Relaxed point defects in Ca3Ga (Cmcm)

Each is one defect in a periodic cell, named by the atoms that it adds and removes. Nearby atoms may have rearranged, and its site needn't be the most stable one. Unless it was free, the lattice is the bulk crystal's, which may come from another functional.

One interstitial N atom (Ca12Ga4N, net moment 1.3 μB), relaxed in r2SCAN with the lattice free:
17
Lattice="8.0096 0.0395 0.0038 -10.0449 -6.4739 -0.0017 12.01 0.0644 -10.0176" pbc="T T T"
Ca 6.033 -4.633 -9.432
Ca 9.974 -4.587 -9.369
Ga 12.09 -3.124 -7.56
Ca 9.99 -0.961 -7.469
Ga 7.93 -3.263 -7.425
Ca 14.022 -0.769 -7.256
Ca 5.742 -4.844 -5.537
Ca 2.242 -4.68 -5.534
N 6.006 -0.032 -4.984
Ca 7.735 -1.82 -4.431
Ca 4.235 -1.655 -4.428
Ca -4.045 -5.73 -2.709
Ca -0.013 -5.538 -2.496
Ga 2.046 -3.237 -2.541
Ga -2.113 -3.376 -2.405
Ca 0.003 -1.912 -0.596
Ca 3.943 -1.866 -0.534
